Crystal record: Lu2Al3P3S3 (Pmm2)

This crystal was derived from In2Ga3P3S3 (Pmm2; itself a constructed crystal) by replacing Ga by Al, then replacing In by Lu.

Method
r2SCAN: meta-GGA DFT (VASP), gave the structure
HSE06: hybrid DFT (VASP), at the r2SCAN geometry
PBEsol: plane-wave DFT (VASP), relaxed for itself

Computing times, on virtual CPUs of a shared AMD EPYC server
Method | k-points | One run
r2SCAN (VASP) | 8×3×6 | not given
r2SCAN (GPAW) | 8×3×6 | 5.4 min on 8 CPUs
PBEsol (VASP) | 8×3×6 | not given
LAK (VASP) | 8×3×6 | not given
HSE06 (VASP) | 4×2×3 | not given
N12-SX (VASP) | 4×2×3 | not given
One run is the wall time to compute the 11-atom cell from scratch, at fixed geometry with those k-points, plus any analysis of its bands, orbitals and charges, which differs between methods.

The formation energy's elemental references include orthorhombic P and the S8 molecule.

Properties
Method | Band gap (eV) | Formation energy (eV/atom) | Volume per atom (Å³) | Harmonic-mean electron mass (m_e)
r2SCAN | 1.98 | −1.218 | 24.88 | 0.417
HSE06 | 2.50 | n/a | n/a | n/a
PBEsol | 1.58 | −0.993 | 24.44 | 0.407

In r2SCAN the gap is indirect; the valence edge is mainly S p.

Stability
At 0 K, the machine-learned potential PET-OMat-S finds a vibration that is very soft or unstable.

Structure
The crystal is orthorhombic (Pmm2). Its primitive cell in JSON:
{"lattice_angstrom": [[3.9907, 0.0, 0.0], [0.0, 12.5021, 0.0], [0.0, 0.0, 5.4854]], "species": ["P", "P", "P", "S", "S", "S", "Al", "Al", "Al", "Lu", "Lu"], "fractional": [[0.5, 0.0, 0.7802], [0.0, 0.1537, 0.2754], [0.0, 0.8463, 0.2754], [0.0, 0.5, 0.2276], [0.5, 0.312, 0.7076], [0.5, 0.688, 0.7076], [0.0, 0.0, 0.0239], [0.5, 0.1494, 0.5136], [0.5, 0.8506, 0.5136], [0.0, 0.332, 0.9952], [0.0, 0.668, 0.9952]]}